Relaxed structures from a DFT study of an adatom of Mg on free-standing monolayer h-BN

They can include metastable forms and reference structures, such as a clean host or a free molecule. Learned potentials proposed many of the starting structures, and made any amorphous part.

A slab (B81MgN81, charge -1, net moment 1 μB), relaxed in r2SCAN+rVV10:
163
Lattice="22.4948 0 0 -11.2474 19.4811 0 0 0 16" pbc="T T F"
N 0 1.44 6.209
N 19.995 1.44 6.229
B -1.249 2.161 6.245
N -1.25 3.606 6.242
N -9.996 18.755 6.218
N 9.998 18.756 6.239
B -11.245 19.478 6.236
B 19.999 -0.001 6.259
N 2.5 1.44 6.252
N 4.999 1.439 6.312
N 14.997 1.44 6.349
N 17.496 1.44 6.301
B 1.249 2.159 6.25
B 3.746 2.158 6.298
B 6.245 2.159 6.341
B 16.25 2.161 6.333
B 18.75 2.161 6.277
N 1.25 3.604 6.271
N 3.749 3.604 6.313
N 6.248 3.604 6.347
N 16.247 3.604 6.333
N 18.746 3.604 6.284
B -2.497 4.323 6.285
B -0.002 4.323 6.279
B 2.496 4.322 6.31
B 4.996 4.323 6.341
B 17.5 4.324 6.324
N -2.499 5.769 6.31
N 0 5.769 6.308
N 2.499 5.769 6.331
N 17.497 5.769 6.336
B -3.747 6.488 6.338
B -1.249 6.487 6.327
B 1.248 6.488 6.334
N -1.249 7.934 6.348
B 12.498 12.988 6.349
N -7.498 14.428 6.337
N 9.998 14.428 6.333
N 12.497 14.428 6.324
B -8.748 15.153 6.323
B -6.25 15.151 6.343
B 8.75 15.152 6.335
B 11.249 15.154 6.319
N -8.748 16.592 6.287
N -6.248 16.592 6.325
N 6.249 16.592 6.341
N 8.748 16.592 6.307
N 11.248 16.592 6.278
B -9.997 17.317 6.267
B -7.5 17.315 6.306
B -5.001 17.314 6.341
B 7.502 17.316 6.317
B 10.001 17.317 6.281
N -7.498 18.756 6.28
N -4.999 18.756 6.332
N 4.999 18.756 6.339
N 7.499 18.756 6.29
B -8.75 19.477 6.258
B -6.252 19.477 6.315
B 6.252 19.479 6.314
N 7.498 1.439 6.351
N 9.998 1.439 6.368
N 12.497 1.439 6.368
B 8.746 2.16 6.365
B 11.247 2.16 6.372
B 13.749 2.16 6.362
N 8.748 3.604 6.367
N 11.247 3.604 6.372
N 13.747 3.604 6.362
B 7.496 4.324 6.363
B 9.997 4.325 6.373
B 12.498 4.325 6.371
B 15 4.325 6.354
N 4.998 5.769 6.353
N 7.498 5.769 6.368
N 9.998 5.769 6.375
N 12.497 5.769 6.372
N 14.997 5.769 6.359
B 3.747 6.488 6.352
B 6.247 6.489 6.367
B 8.747 6.49 6.375
B 11.248 6.49 6.376
B 13.749 6.49 6.37
B 16.249 6.489 6.356
N -3.748 7.934 6.354
N 1.25 7.934 6.353
N 3.749 7.933 6.363
N 6.248 7.934 6.372
N 8.748 7.934 6.376
N 11.248 7.934 6.376
N 13.747 7.934 6.372
N 16.247 7.934 6.363
B -4.997 8.655 6.365
B -2.499 8.654 6.359
B -0.001 8.653 6.359
B 2.498 8.654 6.366
B 4.998 8.654 6.373
B 7.498 8.655 6.377
B 9.998 8.656 6.377
B 12.498 8.656 6.375
B 14.998 8.656 6.371
N -4.998 10.098 6.369
N -2.499 10.098 6.369
N 0 10.098 6.37
N 2.499 10.098 6.373
N 4.999 10.098 6.376
N 7.498 10.098 6.375
N 9.998 10.099 6.373
N 12.497 10.099 6.37
N 14.997 10.099 6.369
B -6.248 10.821 6.37
B -3.749 10.82 6.372
B -1.25 10.819 6.374
B 1.249 10.819 6.376
B 3.749 10.819 6.378
B 6.249 10.82 6.377
B 8.748 10.822 6.373
B 11.248 10.822 6.369
B 13.748 10.822 6.368
N -6.248 12.263 6.363
N -3.749 12.263 6.372
N -1.249 12.263 6.377
N 1.25 12.263 6.379
N 3.749 12.263 6.378
N 6.249 12.263 6.372
N 8.748 12.263 6.364
N 11.248 12.264 6.356
N 13.747 12.263 6.356
B -7.498 12.988 6.356
B -4.999 12.986 6.367
B -2.5 12.985 6.376
B 0 12.984 6.38
B 2.499 12.984 6.38
B 4.999 12.985 6.375
B 7.499 12.987 6.365
B 9.999 12.988 6.354
N -4.998 14.427 6.357
N -2.499 14.427 6.372
N 0 14.427 6.378
N 2.5 14.427 6.377
N 4.999 14.427 6.368
N 7.498 14.428 6.352
B -3.751 15.15 6.365
B -1.251 15.149 6.376
B 1.25 15.149 6.379
B 3.75 15.15 6.372
B 6.25 15.151 6.356
N -3.749 16.592 6.355
N -1.25 16.592 6.372
N 1.25 16.592 6.375
N 3.749 16.592 6.365
B -2.501 17.313 6.366
B -0.001 17.313 6.375
B 2.5 17.314 6.37
B 5.001 17.315 6.351
N -2.499 18.756 6.361
N 0 18.756 6.372
N 2.5 18.756 6.365
B -3.752 19.477 6.351
B -1.251 19.477 6.37
B 1.25 19.477 6.37
B 3.752 19.478 6.353
Mg -0.372 1.08 9.791

A slab (B81MgN81, charge -1, net moment 1 μB), relaxed in HSE06:
163
Lattice="22.4557 0 0 -11.2278 19.4472 0 0 0 16" pbc="T T F"
B 0.006 0.008 5.822
B 2.5 0.008 5.822
B 4.994 0.008 5.816
B 7.488 0.008 5.809
B 9.983 0.008 5.805
B 12.479 0.008 5.805
B 14.975 0.008 5.811
B 17.471 0.008 5.818
B 19.966 0.008 5.821
N 0.005 1.449 5.823
N 2.5 1.449 5.822
N 4.994 1.449 5.815
N 7.489 1.449 5.807
N 9.984 1.449 5.803
N 12.48 1.449 5.804
N 14.975 1.449 5.811
N 17.47 1.449 5.819
N 19.965 1.449 5.819
B -1.242 2.169 5.821
B 1.253 2.168 5.823
B 3.747 2.168 5.816
B 6.241 2.168 5.808
B 8.736 2.169 5.803
B 11.231 2.169 5.803
B 13.727 2.169 5.807
B 16.223 2.169 5.815
B 18.719 2.169 5.82
N -1.243 3.61 5.818
N 1.252 3.61 5.819
N 3.747 3.61 5.811
N 6.242 3.61 5.804
N 8.737 3.61 5.8
N 11.232 3.61 5.8
N 13.727 3.61 5.805
N 16.222 3.61 5.813
N 18.718 3.61 5.818
B -2.49 4.33 5.817
B 0.006 4.33 5.817
B 2.5 4.329 5.813
B 4.995 4.329 5.805
B 7.489 4.33 5.8
B 9.984 4.33 5.799
B 12.479 4.33 5.802
B 14.975 4.331 5.808
B 17.47 4.33 5.815
N -2.49 5.771 5.812
N 0.005 5.771 5.811
N 2.5 5.771 5.807
N 4.995 5.771 5.8
N 7.489 5.771 5.796
N 9.984 5.771 5.796
N 12.48 5.771 5.799
N 14.975 5.771 5.805
N 17.47 5.771 5.811
B -3.738 6.492 5.81
B -1.242 6.491 5.81
B 1.253 6.491 5.807
B 3.747 6.491 5.802
B 6.242 6.491 5.797
B 8.737 6.491 5.795
B 11.232 6.492 5.797
B 13.727 6.492 5.802
B 16.222 6.492 5.807
N -3.738 7.932 5.806
N -1.243 7.932 5.805
N 1.252 7.932 5.802
N 3.747 7.932 5.797
N 6.242 7.932 5.794
N 8.737 7.932 5.793
N 11.232 7.932 5.796
N 13.727 7.932 5.8
N 16.222 7.932 5.805
B -4.986 8.653 5.805
B -2.491 8.653 5.805
B 0.005 8.652 5.802
B 2.5 8.652 5.798
B 4.995 8.652 5.795
B 7.49 8.652 5.794
B 9.985 8.653 5.795
B 12.48 8.653 5.799
B 14.975 8.654 5.803
N -4.986 10.093 5.804
N -2.491 10.093 5.802
N 0.005 10.093 5.799
N 2.5 10.093 5.796
N 4.995 10.093 5.794
N 7.49 10.093 5.794
N 9.985 10.093 5.797
N 12.48 10.093 5.8
N 14.975 10.093 5.804
B -6.234 10.815 5.805
B -3.739 10.814 5.804
B -1.244 10.814 5.8
B 1.252 10.813 5.797
B 3.747 10.813 5.795
B 6.242 10.813 5.795
B 8.738 10.813 5.797
B 11.233 10.814 5.8
B 13.727 10.815 5.804
N -6.233 12.254 5.808
N -3.738 12.254 5.804
N -1.243 12.253 5.8
N 1.252 12.253 5.796
N 3.747 12.253 5.795
N 6.242 12.253 5.797
N 8.737 12.253 5.801
N 11.232 12.254 5.805
N 13.727 12.254 5.808
B -7.481 12.975 5.809
B -4.987 12.975 5.807
B -2.492 12.975 5.803
B 0.004 12.974 5.799
B 2.499 12.974 5.797
B 4.995 12.973 5.798
B 7.49 12.974 5.802
B 9.986 12.974 5.806
B 12.48 12.975 5.809
N -7.481 14.414 5.815
N -4.986 14.414 5.81
N -2.491 14.414 5.804
N 0.004 14.414 5.8
N 2.499 14.414 5.799
N 4.995 14.414 5.801
N 7.49 14.414 5.807
N 9.985 14.414 5.812
N 12.48 14.414 5.815
B -8.728 15.135 5.816
B -6.234 15.135 5.813
B -3.74 15.135 5.808
B -1.245 15.135 5.803
B 1.251 15.134 5.8
B 3.747 15.134 5.802
B 6.243 15.134 5.807
B 8.739 15.134 5.812
B 11.234 15.134 5.816
N -8.728 16.575 5.821
N -6.233 16.575 5.817
N -3.739 16.575 5.81
N -1.243 16.575 5.804
N 1.252 16.575 5.802
N 3.747 16.575 5.805
N 6.242 16.575 5.811
N 8.737 16.575 5.818
N 11.232 16.575 5.821
B -9.975 17.295 5.821
B -7.481 17.295 5.819
B -4.987 17.295 5.813
B -2.492 17.295 5.807
B 0.003 17.295 5.803
B 2.499 17.295 5.805
B 4.995 17.295 5.81
B 7.491 17.295 5.817
B 9.986 17.295 5.82
N -9.976 18.735 5.823
N -7.481 18.736 5.821
N -4.986 18.736 5.814
N -2.491 18.736 5.807
N 0.004 18.735 5.804
N 2.499 18.735 5.806
N 4.995 18.735 5.813
N 7.49 18.735 5.818
N 9.985 18.735 5.819
Mg 10.171 19.088 10.207

A slab (B81MgN81, charge -2), relaxed in r2SCAN+rVV10:
163
Lattice="22.4948 0 0 -11.2474 19.4811 0 0 0 16" pbc="T T F"
N -0.003 1.441 6.206
N 2.496 1.441 6.208
N 4.995 1.441 6.227
N 7.495 1.441 6.233
N 9.994 1.441 6.232
N 12.494 1.441 6.231
N 14.993 1.441 6.232
N 17.493 1.441 6.231
N 19.992 1.441 6.225
B 1.246 2.163 6.208
B 3.747 2.163 6.22
B 6.246 2.162 6.231
B 8.745 2.162 6.233
B 11.244 2.162 6.232
B 13.743 2.162 6.232
B 16.243 2.162 6.232
B 18.742 2.162 6.229
B 21.241 2.163 6.218
N -1.253 3.605 6.223
N 1.246 3.605 6.217
N 3.746 3.605 6.225
N 6.245 3.605 6.233
N 8.745 3.605 6.235
N 11.244 3.605 6.234
N 13.743 3.605 6.234
N 16.243 3.605 6.233
N 18.742 3.605 6.23
B -0.004 4.327 6.222
B 2.496 4.327 6.223
B 4.996 4.327 6.23
B 7.495 4.327 6.234
B 9.995 4.327 6.234
B 12.494 4.327 6.234
B 14.993 4.327 6.233
B 17.492 4.327 6.232
B 19.992 4.327 6.228
N -2.503 5.77 6.229
N -0.003 5.77 6.226
N 2.496 5.77 6.227
N 4.996 5.77 6.232
N 7.495 5.77 6.235
N 9.994 5.77 6.235
N 12.494 5.77 6.235
N 14.993 5.77 6.234
N 17.493 5.77 6.232
B -1.253 6.491 6.227
B 1.246 6.491 6.226
B 3.746 6.491 6.229
B 6.245 6.491 6.233
B 8.745 6.491 6.235
B 11.244 6.491 6.235
B 13.743 6.491 6.234
B 16.243 6.491 6.233
B 18.742 6.491 6.23
N -3.753 7.934 6.23
N -1.253 7.934 6.227
N 1.246 7.934 6.226
N 3.746 7.934 6.229
N 6.245 7.934 6.232
N 8.745 7.934 6.235
N 11.244 7.934 6.236
N 13.743 7.934 6.235
N 16.243 7.934 6.233
B -2.503 8.656 6.227
B -0.003 8.656 6.225
B 2.496 8.656 6.226
B 4.996 8.656 6.229
B 7.495 8.656 6.233
B 9.994 8.656 6.235
B 12.494 8.656 6.236
B 14.993 8.656 6.234
B 17.492 8.656 6.231
N -5.002 10.099 6.231
N -2.503 10.099 6.226
N -0.003 10.099 6.223
N 2.496 10.099 6.224
N 4.995 10.099 6.228
N 7.495 10.099 6.233
N 9.994 10.099 6.236
N 12.494 10.099 6.237
N 14.993 10.099 6.235
B -3.753 10.82 6.227
B -1.253 10.82 6.223
B 1.246 10.82 6.222
B 3.746 10.82 6.224
B 6.245 10.82 6.23
B 8.745 10.82 6.234
B 11.244 10.82 6.236
B 13.743 10.82 6.236
B 16.243 10.82 6.232
N -6.252 12.263 6.233
N -3.753 12.263 6.227
N -1.253 12.263 6.222
N 1.246 12.263 6.22
N 3.746 12.263 6.223
N 6.245 12.263 6.229
N 8.745 12.263 6.235
N 11.244 12.263 6.237
N 13.743 12.263 6.237
B -5.002 12.985 6.23
B -2.503 12.985 6.224
B -0.003 12.985 6.22
B 2.496 12.985 6.221
B 4.995 12.985 6.226
B 7.495 12.985 6.232
B 9.994 12.985 6.236
B 12.494 12.985 6.237
B 14.993 12.985 6.235
N -7.502 14.428 6.235
N -5.002 14.428 6.231
N -2.503 14.428 6.225
N -0.003 14.428 6.221
N 2.496 14.428 6.221
N 4.996 14.428 6.226
N 7.495 14.428 6.232
N 9.994 14.428 6.235
N 12.494 14.428 6.236
B -6.252 15.149 6.233
B -3.752 15.149 6.228
B -1.253 15.149 6.223
B 1.246 15.149 6.221
B 3.746 15.149 6.224
B 6.245 15.149 6.229
B 8.745 15.149 6.233
B 11.244 15.149 6.234
B 13.744 15.149 6.234
N -8.751 16.592 6.23
N -6.252 16.593 6.232
N -3.753 16.593 6.229
N -1.253 16.593 6.225
N 1.246 16.593 6.223
N 3.746 16.593 6.225
N 6.245 16.593 6.229
N 8.745 16.593 6.231
N 11.244 16.592 6.23
B -7.501 17.314 6.228
B -5.002 17.314 6.231
B -2.503 17.314 6.228
B -0.003 17.314 6.225
B 2.496 17.314 6.225
B 4.995 17.314 6.228
B 7.495 17.314 6.23
B 9.994 17.314 6.228
B 12.494 17.313 6.224
N -10.001 18.757 6.212
N -7.502 18.757 6.223
N -5.002 18.757 6.231
N -2.503 18.757 6.23
N -0.003 18.757 6.228
N 2.496 18.757 6.228
N 4.996 18.757 6.23
N 7.495 18.757 6.229
N 9.994 18.757 6.221
B -8.751 19.478 6.213
B -6.252 19.479 6.227
B -3.752 19.479 6.231
B -1.253 19.479 6.23
B 1.246 19.479 6.229
B 3.746 19.479 6.229
B 6.245 19.479 6.23
B 8.744 19.479 6.225
B 11.243 19.478 6.211
Mg 1.233 0.894 9.794

A slab (B81MgN81, charge +2), relaxed in HSE06:
163
Lattice="22.4557 0 0 -11.2278 19.4472 0 0 0 16" pbc="T T F"
B 7.496 0.006 7.032
B 9.984 0.004 6.999
B 12.472 0.004 7.005
B 14.96 0.006 7.046
N 7.488 1.442 7.026
N 9.981 1.442 6.992
N 12.475 1.442 6.995
N 14.968 1.442 7.034
B 6.251 2.168 7.047
B 8.739 2.165 6.999
B 11.228 2.164 6.984
B 13.717 2.165 7.002
N 6.241 3.602 7.023
N 8.734 3.602 6.988
N 11.228 3.602 6.974
N 13.722 3.602 6.987
N 16.215 3.602 7.021
B 0 4.331 7.04
B 2.505 4.331 7.046
B 5 4.328 7.026
B 7.492 4.325 6.996
B 9.983 4.323 6.975
B 12.473 4.323 6.973
B 14.964 4.325 6.991
B 17.456 4.328 7.021
B 19.951 4.331 7.043
N -2.497 5.76 7.007
N 0 5.758 7.008
N 2.497 5.761 7.015
N 4.992 5.762 7.005
N 7.487 5.762 6.987
N 9.981 5.762 6.973
N 12.475 5.762 6.968
N 14.969 5.762 6.976
N 17.464 5.762 6.993
B -1.25 6.486 6.996
B 1.25 6.486 7.001
B 3.748 6.486 7.003
B 6.243 6.483 6.993
B 8.736 6.481 6.98
B 11.228 6.48 6.972
B 13.72 6.481 6.97
B 16.213 6.483 6.977
B 18.708 6.486 6.99
N -3.744 7.922 6.976
N -1.248 7.921 6.981
N 1.248 7.921 6.988
N 3.744 7.922 6.994
N 6.239 7.922 6.994
N 8.734 7.922 6.99
N 11.228 7.921 6.985
N 13.722 7.922 6.976
N 16.217 7.922 6.972
B -2.497 8.644 6.975
B 0 8.644 6.981
B 2.497 8.644 6.99
B 4.992 8.642 6.996
B 7.487 8.639 6.999
B 9.981 8.636 7
B 12.475 8.636 6.991
B 14.969 8.639 6.979
B 17.464 8.642 6.973
N -4.992 10.083 6.978
N -2.496 10.083 6.974
N 0 10.083 6.98
N 2.496 10.083 6.992
N 4.992 10.083 7.005
N 7.487 10.082 7.02
N 9.981 10.081 7.032
N 12.475 10.081 7.022
N 14.969 10.082 6.995
B -3.743 10.802 6.978
B -1.248 10.804 6.977
B 1.248 10.804 6.987
B 3.743 10.802 7.002
B 6.237 10.798 7.022
B 8.732 10.792 7.044
B 13.723 10.792 7.024
B 16.218 10.798 6.993
N -6.24 12.244 7.013
N -3.745 12.245 6.987
N -1.248 12.245 6.983
N 1.248 12.245 6.993
N 3.745 12.245 7.013
N 6.24 12.244 7.044
B -4.988 12.961 7.003
B -2.494 12.964 6.987
B 0 12.965 6.99
B 2.494 12.964 7.006
B 4.988 12.961 7.033
B 14.974 12.951 7.049
N -4.993 14.407 7.017
N -2.497 14.407 6.996
N 0 14.406 6.997
N 2.497 14.407 7.016
N 4.993 14.407 7.048
B -6.229 15.121 7.048
B -3.738 15.126 7.01
B -1.246 15.127 6.997
B 1.246 15.127 7.007
B 3.738 15.126 7.035
N -3.743 16.568 7.024
N -1.248 16.568 7.002
N 1.248 16.568 7.011
N 3.743 16.568 7.047
B -2.489 17.289 7.011
B 0 17.289 7.003
B 2.489 17.289 7.027
N -2.494 18.729 7.012
N 0 18.728 7
N 2.494 18.729 7.025
B 5.012 0.011 7.115
B 17.444 0.011 7.132
N 0 1.444 7.135
N 4.994 1.443 7.101
N 17.462 1.443 7.112
B 1.265 2.183 7.122
B 3.763 2.174 7.112
B 16.205 2.168 7.053
B 18.693 2.175 7.118
B 21.191 2.183 7.125
N -1.25 3.6 7.067
N 1.25 3.6 7.067
N 3.746 3.601 7.06
N 18.71 3.601 7.06
B 11.228 10.789 7.053
N 8.734 12.241 7.085
N 11.228 12.24 7.113
N 13.722 12.242 7.064
B 9.979 12.94 7.133
B 12.477 12.941 7.121
B 7.482 12.951 7.077
N -7.488 14.404 7.074
N 7.488 14.404 7.102
B 6.229 15.121 7.079
B 13.734 15.1 7.13
N -8.729 16.564 7.14
N -6.238 16.569 7.075
N 6.238 16.569 7.103
B -7.458 17.29 7.128
B -4.976 17.29 7.054
B 4.976 17.29 7.079
N -4.988 18.73 7.066
N 4.988 18.73 7.087
B 0 0.052 7.226
N 2.499 1.442 7.188
N 19.957 1.442 7.195
N 9.982 14.402 7.211
N 12.475 14.402 7.199
B 8.722 15.1 7.151
N 8.729 16.564 7.158
B -9.935 17.261 7.228
B 7.458 17.29 7.151
B 9.936 17.261 7.237
N -7.482 18.73 7.191
N 7.483 18.73 7.21
B 2.538 0.025 7.269
B 19.918 0.025 7.281
B 11.228 15.076 7.283
N 11.229 16.569 7.44
N -9.982 18.726 7.432
N 9.984 18.726 7.439
Mg 11.233 18.011 9.032

A slab (B81MgN81, charge +1, net moment 1 μB), relaxed in HSE06:
163
Lattice="22.4557 0 0 -11.2278 19.4472 0 0 0 16" pbc="T T F"
B 4.996 0.001 6.948
B 7.487 0 6.934
B 9.979 0 6.92
B 12.472 0 6.91
B 14.963 0.001 6.913
B 17.451 0 6.935
N 7.485 1.44 6.943
N 9.979 1.44 6.926
N 12.474 1.44 6.918
N 14.969 1.441 6.929
B 8.733 2.161 6.936
B 11.225 2.161 6.924
B 13.716 2.162 6.926
N 8.732 3.601 6.94
N 11.226 3.601 6.928
N 13.721 3.601 6.935
B 9.979 4.322 6.932
B 12.471 4.323 6.93
B 14.962 4.324 6.948
N 7.485 5.761 6.947
N 9.979 5.761 6.929
N 12.473 5.761 6.929
N 14.968 5.761 6.946
B 8.733 6.482 6.932
B 11.226 6.482 6.924
B 13.718 6.483 6.934
N 6.237 7.922 6.941
N 8.732 7.922 6.922
N 11.226 7.922 6.917
N 13.721 7.922 6.928
N 16.216 7.922 6.948
B 4.992 8.643 6.944
B 7.486 8.641 6.923
B 9.979 8.641 6.912
B 12.473 8.641 6.916
B 14.967 8.643 6.933
N -4.992 10.082 6.945
N 2.495 10.082 6.947
N 4.99 10.082 6.927
N 7.485 10.082 6.909
N 9.979 10.082 6.902
N 12.474 10.082 6.907
N 14.969 10.082 6.925
B -3.744 10.803 6.946
B 1.247 10.803 6.945
B 3.743 10.802 6.928
B 6.237 10.8 6.909
B 8.732 10.799 6.899
B 11.227 10.799 6.9
B 13.721 10.8 6.911
B 16.216 10.802 6.93
N -6.24 12.243 6.922
N -3.744 12.243 6.936
N -1.249 12.243 6.939
N 1.247 12.243 6.929
N 3.742 12.243 6.912
N 6.237 12.242 6.896
N 8.732 12.242 6.893
N 11.227 12.242 6.896
N 13.721 12.242 6.905
B -4.991 12.963 6.926
B -2.496 12.964 6.933
B -0.001 12.964 6.928
B 2.494 12.963 6.913
B 4.989 12.96 6.898
B 7.484 12.957 6.892
B 9.979 12.955 6.897
B 12.475 12.957 6.9
B 14.97 12.96 6.911
N -7.487 14.404 6.909
N -4.992 14.404 6.92
N -2.497 14.404 6.925
N -0.001 14.404 6.917
N 2.495 14.404 6.901
N 4.99 14.404 6.889
N 7.485 14.403 6.893
N 9.979 14.402 6.911
N 12.474 14.403 6.906
B -6.238 15.122 6.914
B -3.743 15.124 6.921
B -1.249 15.124 6.919
B 1.246 15.124 6.906
B 3.74 15.122 6.891
B 6.235 15.118 6.89
B 8.731 15.112 6.913
B 11.228 15.112 6.92
B 13.724 15.117 6.909
N -8.735 16.564 6.917
N -6.24 16.566 6.917
N -3.744 16.566 6.921
N -1.249 16.566 6.915
N 1.247 16.566 6.901
N 3.743 16.566 6.888
N 6.238 16.564 6.894
N 8.733 16.564 6.945
B -7.482 17.283 6.922
B -4.989 17.285 6.923
B -2.495 17.286 6.92
B -0.002 17.286 6.909
B 2.492 17.285 6.896
B 4.985 17.283 6.893
B 7.478 17.273 6.917
B 12.48 17.272 6.933
N -9.979 18.725 6.944
N -7.486 18.727 6.943
N -4.991 18.727 6.934
N -2.496 18.727 6.924
N -0.001 18.727 6.912
N 2.494 18.727 6.903
N 4.989 18.727 6.909
N 7.482 18.725 6.927
B 2.508 0 6.965
N 2.494 1.44 7.016
N 4.99 1.441 6.968
N 17.464 1.44 6.981
B -1.25 2.187 7.003
B 3.753 2.165 6.995
B 6.242 2.162 6.959
B 16.206 2.165 6.957
B 18.69 2.172 7.029
N -1.249 3.603 6.983
N 1.248 3.599 7.034
N 3.743 3.601 7.003
N 6.238 3.601 6.966
N 16.215 3.601 6.966
N 18.71 3.599 7.007
B 0.007 4.332 7.001
B 2.505 4.327 7.011
B 4.996 4.324 6.982
B 7.488 4.323 6.951
B 17.454 4.327 6.98
B 19.951 4.332 6.987
N -2.497 5.76 6.979
N 0 5.76 6.99
N 2.496 5.761 6.995
N 4.991 5.761 6.974
N 17.463 5.761 6.969
B -1.249 6.486 6.979
B 1.252 6.486 6.988
B 3.747 6.485 6.978
B 6.24 6.483 6.954
B 16.212 6.485 6.954
B 18.707 6.486 6.972
N -3.745 7.921 6.965
N -1.249 7.92 6.972
N 1.248 7.921 6.976
N 3.743 7.922 6.963
B -2.497 8.644 6.965
B 0 8.644 6.969
B 2.497 8.644 6.963
B 17.462 8.644 6.953
N -2.496 10.081 6.956
N -0.001 10.081 6.957
B -1.249 10.804 6.951
N 11.226 16.564 6.953
B 9.979 17.259 6.99
B -11.206 19.431 6.983
B 8.709 19.433 6.974
N -0.008 1.434 7.122
N 19.964 1.435 7.1
B 1.268 2.172 7.059
N 9.979 18.73 7.078
Mg 21.226 0.717 9.112

A slab (B81MgN81, charge +1, net moment 1 μB), relaxed in HSE06:
163
Lattice="22.4557 0 0 -11.2278 19.4472 0 0 0 16" pbc="T T F"
N 0 1.443 0.037
B -1.256 2.172 0.049
B 1.255 2.172 0.047
N -1.249 3.6 0.038
N 1.249 3.601 0.039
B 0 4.327 0.034
B 2.5 4.327 0.046
B 12.474 4.322 0.05
B 14.967 4.323 0.05
B 17.46 4.325 0.049
B 19.955 4.326 0.042
N -2.496 5.761 0.038
N 0 5.76 0.037
N 2.496 5.761 0.048
N 9.98 5.762 0.049
N 12.475 5.762 0.043
N 14.969 5.762 0.04
N 17.464 5.762 0.04
B -3.745 6.484 0.038
B -1.249 6.484 0.039
B 1.249 6.484 0.045
B 11.228 6.481 0.044
B 13.721 6.481 0.038
B 16.215 6.483 0.037
N -3.744 7.922 0.036
N -1.248 7.922 0.043
N 11.228 7.922 0.043
N 13.722 7.922 0.034
N 16.217 7.922 0.031
B -4.991 8.642 0.032
B -2.496 8.643 0.041
B 9.98 8.639 0.049
B 12.475 8.639 0.038
B 14.97 8.641 0.03
N -4.991 10.083 0.031
N -2.496 10.083 0.044
N 12.475 10.082 0.04
N 14.97 10.083 0.029
B -6.238 10.801 0.028
B -3.743 10.803 0.037
B 13.723 10.798 0.034
N -6.239 12.244 0.026
N -3.744 12.245 0.037
N 13.722 12.243 0.036
B -4.989 12.963 0.029
B -2.495 12.964 0.048
B 14.972 12.958 0.028
N -7.487 14.404 0.024
N -4.992 14.406 0.028
N -2.496 14.406 0.05
B -8.727 15.112 0.036
B -6.233 15.123 0.023
B -3.74 15.125 0.04
N -8.731 16.565 0.026
N -6.238 16.567 0.029
N -3.743 16.567 0.045
B -7.471 17.287 0.038
B -4.983 17.288 0.041
B -0.001 0.027 0.067
B 2.517 0.013 0.107
B 5.001 0.005 0.061
B 7.491 0.003 0.054
B 9.982 0.002 0.062
B 12.473 0.002 0.07
B 14.965 0.003 0.075
B 17.454 0.005 0.084
B 19.939 0.012 0.12
N 2.496 1.44 0.078
N 4.992 1.441 0.065
N 7.486 1.441 0.058
N 9.981 1.441 0.06
N 12.475 1.441 0.065
N 14.969 1.441 0.071
N 17.464 1.441 0.079
N 19.96 1.44 0.085
B 3.753 2.168 0.063
B 6.245 2.165 0.059
B 8.736 2.163 0.057
B 11.228 2.162 0.059
B 13.719 2.163 0.063
B 16.211 2.165 0.068
B 18.703 2.168 0.071
N 3.744 3.601 0.053
N 6.239 3.602 0.057
N 8.733 3.602 0.055
N 11.228 3.602 0.053
N 13.722 3.602 0.054
N 16.216 3.602 0.056
N 18.711 3.601 0.052
B 4.995 4.325 0.054
B 7.489 4.323 0.055
B 9.981 4.322 0.052
N 4.991 5.762 0.055
N 7.486 5.762 0.054
B 3.745 6.484 0.055
B 6.24 6.483 0.056
B 8.734 6.481 0.051
N 1.248 7.922 0.053
N 3.743 7.922 0.061
N 6.238 7.922 0.06
N 8.733 7.922 0.053
B 0 8.644 0.051
B 2.496 8.643 0.061
B 4.991 8.642 0.064
B 7.486 8.641 0.058
N 0 10.083 0.058
N 2.495 10.083 0.068
N 4.991 10.083 0.069
N 7.486 10.083 0.062
N 9.98 10.082 0.054
B -1.248 10.804 0.053
B 1.247 10.804 0.067
B 3.742 10.803 0.071
B 6.237 10.8 0.067
B 8.732 10.797 0.06
B 11.228 10.796 0.051
N -1.248 12.245 0.057
N 1.248 12.245 0.072
N 3.743 12.245 0.075
N 6.239 12.244 0.07
N 8.733 12.243 0.065
N 11.228 12.242 0.062
B 0 12.965 0.067
B 2.494 12.964 0.075
B 4.989 12.962 0.072
B 7.483 12.958 0.067
B 9.979 12.952 0.071
B 12.476 12.952 0.054
N 0 14.406 0.07
N 2.496 14.406 0.078
N 4.991 14.406 0.071
N 7.486 14.404 0.065
N 9.981 14.404 0.089
N 12.474 14.405 0.072
B -1.247 15.126 0.061
B 1.247 15.126 0.075
B 3.74 15.125 0.076
B 6.233 15.123 0.066
B 8.726 15.113 0.066
B 11.228 15.1 0.112
N -1.248 16.567 0.063
N 1.247 16.567 0.076
N 3.743 16.567 0.078
N 6.237 16.567 0.07
N 8.73 16.564 0.055
B -9.957 17.273 0.06
B -2.492 17.288 0.055
B 0 17.287 0.069
B 2.492 17.288 0.077
B 4.983 17.288 0.076
B 7.471 17.287 0.071
B 9.957 17.273 0.075
N -7.485 18.728 0.073
N -4.99 18.728 0.05
N -2.495 18.728 0.057
N 0 18.728 0.068
N 2.494 18.728 0.075
N 4.989 18.728 0.079
N 7.485 18.728 0.098
N 11.228 16.572 0.179
N -9.986 18.723 0.176
N 9.986 18.724 0.182
Mg 11.252 18.002 2.197
